Relaxed crystal structures

BaSrRuO4 (I4mm), relaxed in r2SCAN:
{"group": "I4mm", "cell": {"a": 3.945, "c": 13.063}, "sites": [["Ba", "2a", 0, 0, 0], ["Sr", "2a", 0, 0, 0.291], ["Ru", "2a", 0, 0, 0.649], ["O", "2a", 0, 0, 0.4887], ["O", "2a", 0, 0, 0.8041], ["O", "4b", 0, 0.5, 0.1534]]}

ZnRuO4 (I-4), relaxed in r2SCAN:
{"group": "I-4", "cell": {"a": 5.317, "c": 8.128}, "sites": [["Zn", "2a", 0, 0, 0], ["Ru", "2c", 0, 0.5, 0.25], ["O", "8g", 0.147, 0.2662, 0.1285]]}
